Relaxed surfaces of Cu2GeTe3 (Imm2)

Miller indices refer to the conventional cell with roughly a = 4.3 Å, b = 12.6 Å, c = 5.9 Å. A slab's termination, or an adsorbate's site, needn't be the most stable one. Unless it was free, the lattice is the bulk crystal's, which may come from another functional.

A (101) slab (6 Cu, 3 Ge and 9 Te atoms), relaxed in RPBE with the first 6 atoms held:
18
Lattice="7.4781 0 0 -3.7284 6.4824 0 0 0 22.3291" pbc="T T F"
Cu 5.011 0.079 10.689
Cu -2.43 4.383 10.689
Ge 1.234 2.134 10.771
Te 6.181 2.215 11.64
Te 2.565 4.434 11.56
Te -1.162 6.462 11.64
Ge 0.019 0.034 6.751
Cu 3.812 2.233 7.728
Cu 0.035 4.417 7.728
Te 1.275 2.205 8.014
Te 5.086 0.068 8.06
Te -2.476 4.443 8.06
Cu 2.506 0.042 14.276
Cu -1.213 2.193 14.276
Ge 2.503 4.327 14.325
Te 0.021 0.036 15.153
Te 3.796 2.151 15.169
Te -0.028 4.363 15.169

A (101) slab with O added as an adsorbate (6 Cu, 3 Ge, 1 O and 9 Te atoms), relaxed in RPBE with the first 12 atoms held:
19
Lattice="7.4781 0 0 -3.7284 6.4824 0 0 0 22.3291" pbc="T T F"
Te 0.021 0.036 5.926
Te 3.796 2.151 5.91
Te -0.028 4.363 5.91
Cu 2.506 0.042 6.803
Cu -1.213 2.193 6.803
Ge 2.503 4.327 6.754
Te 6.181 2.215 9.439
Te -1.162 6.462 9.439
Te 2.565 4.434 9.519
Ge 1.234 2.134 10.308
Cu 5.011 0.079 10.39
Cu -2.43 4.383 10.39
Te 4.976 0.01 13.008
Te -2.474 4.315 13.006
Te 1.247 2.162 13.056
Cu 3.753 2.17 13.435
Cu 0.008 4.34 13.435
Ge 3.696 6.381 14.214
O 0.097 0.135 15.86

A (101) slab with O added as an adsorbate (6 Cu, 3 Ge, 1 O and 9 Te atoms), relaxed in RPBE with the first 12 atoms held:
19
Lattice="7.4781 0 0 -3.7284 6.4824 0 0 0 22.3291" pbc="T T F"
Ge 0.019 0.034 5.501
Cu 3.812 2.233 6.478
Cu 0.035 4.417 6.478
Te 5.086 0.068 6.81
Te 1.275 2.205 6.764
Te -2.476 4.443 6.81
Cu 5.011 0.079 9.439
Cu -2.43 4.383 9.439
Ge 1.234 2.134 9.521
Te 2.565 4.434 10.31
Te 6.181 2.215 10.39
Te -1.162 6.462 10.39
Cu 2.457 0.132 12.964
Cu 6.22 2.092 12.972
Ge 2.804 4.308 13.137
Te 0.096 0.104 14.047
Te 3.876 2.038 14.036
Te -0.666 4.386 14.109
O 1.327 4.231 14.185

A (101) slab with CO added as an adsorbate (1 C, 6 Cu, 3 Ge, 1 O and 9 Te atoms), relaxed in RPBE with the first 12 atoms held:
20
Lattice="7.4781 0 0 -3.7284 6.4824 0 0 0 22.3291" pbc="T T F"
Te 0.021 0.036 5.926
Te 3.796 2.151 5.91
Te -0.028 4.363 5.91
Cu 2.506 0.042 6.803
Cu -1.213 2.193 6.803
Ge 2.503 4.327 6.754
Te 6.181 2.215 9.439
Te -1.162 6.462 9.439
Te 2.565 4.434 9.519
Ge 1.234 2.134 10.308
Cu 5.011 0.079 10.39
Cu -2.43 4.383 10.39
Te 4.988 0.133 13.001
Te 1.263 2.21 13.036
Te 4.908 4.373 12.999
Cu -0.031 4.427 13.267
Cu 3.762 2.227 14.032
Ge 7.441 0.03 14.229
C 3.726 2.224 15.888
O 3.787 2.213 17.038

A (101) slab with CO added as an adsorbate (1 C, 6 Cu, 3 Ge, 1 O and 9 Te atoms), relaxed in RPBE with the first 12 atoms held:
20
Lattice="7.4781 0 0 -3.7284 6.4824 0 0 0 22.3291" pbc="T T F"
Ge 0.019 0.034 5.501
Cu 3.812 2.233 6.478
Cu 0.035 4.417 6.478
Te 5.086 0.068 6.81
Te 1.275 2.205 6.764
Te -2.476 4.443 6.81
Cu 5.011 0.079 9.439
Cu -2.43 4.383 9.439
Ge 1.234 2.134 9.521
Te 2.565 4.434 10.31
Te 6.181 2.215 10.39
Te -1.162 6.462 10.39
Cu 2.517 0.056 13.025
Cu -1.208 2.211 13.026
Ge 2.51 4.341 13.076
Te 0.029 0.051 13.896
Te 3.802 2.167 13.921
Te -0.018 4.377 13.921
C 7.404 0.041 18.528
O 0.012 1.165 18.696

A (101) slab with C added as an adsorbate (1 C, 6 Cu, 3 Ge and 9 Te atoms), relaxed in RPBE with the first 12 atoms held:
19
Lattice="7.4781 0 0 -3.7284 6.4824 0 0 0 22.3291" pbc="T T F"
Te 0.021 0.036 5.926
Te 3.796 2.151 5.91
Te -0.028 4.363 5.91
Cu 2.506 0.042 6.803
Cu -1.213 2.193 6.803
Ge 2.503 4.327 6.754
Te 6.181 2.215 9.439
Te -1.162 6.462 9.439
Te 2.565 4.434 9.519
Ge 1.234 2.134 10.308
Cu 5.011 0.079 10.39
Cu -2.43 4.383 10.39
Te 1.436 2.046 12.984
Te 4.725 4.723 13.032
Te 1.194 6.222 13.002
Cu 3.971 2.188 13.254
Cu -0.215 4.059 13.412
C 5.634 3.027 13.9
Ge 6.175 1.503 14.916

A (101) slab with C added as an adsorbate (1 C, 6 Cu, 3 Ge and 9 Te atoms), relaxed in RPBE with the first 12 atoms held:
19
Lattice="7.4781 0 0 -3.7284 6.4824 0 0 0 22.3291" pbc="T T F"
Te 0.021 0.036 5.926
Te 3.796 2.151 5.91
Te -0.028 4.363 5.91
Cu 2.506 0.042 6.803
Cu -1.213 2.193 6.803
Ge 2.503 4.327 6.754
Te 6.181 2.215 9.439
Te -1.162 6.462 9.439
Te 2.565 4.434 9.519
Ge 1.234 2.134 10.308
Cu 5.011 0.079 10.39
Cu -2.43 4.383 10.39
Te 4.986 4.326 12.981
Te 1.433 6.376 13.04
Te 1.39 2.252 13.26
Cu -0.036 4.352 13.436
Cu 4.206 1.997 13.892
C 2.977 3.386 14.138
Ge 3.167 5.24 14.856

A (101) slab (6 Cu, 3 Ge and 9 Te atoms), relaxed in RPBE with the first 12 atoms held:
18
Lattice="7.4781 0 0 -3.7284 6.4824 0 0 0 22.3291" pbc="T T F"
Te 0.021 0.036 5.926
Te 3.796 2.151 5.91
Te -0.028 4.363 5.91
Cu 2.506 0.042 6.803
Cu -1.213 2.193 6.803
Ge 2.503 4.327 6.754
Te 6.181 2.215 9.439
Te -1.162 6.462 9.439
Te 2.565 4.434 9.519
Ge 1.234 2.134 10.308
Cu 5.011 0.079 10.39
Cu -2.43 4.383 10.39
Te 5.092 0.064 13.015
Te -2.476 4.44 13.015
Te 1.277 2.205 13.058
Cu 3.813 2.23 13.33
Cu 0.037 4.419 13.33
Ge 0.024 0.029 14.324
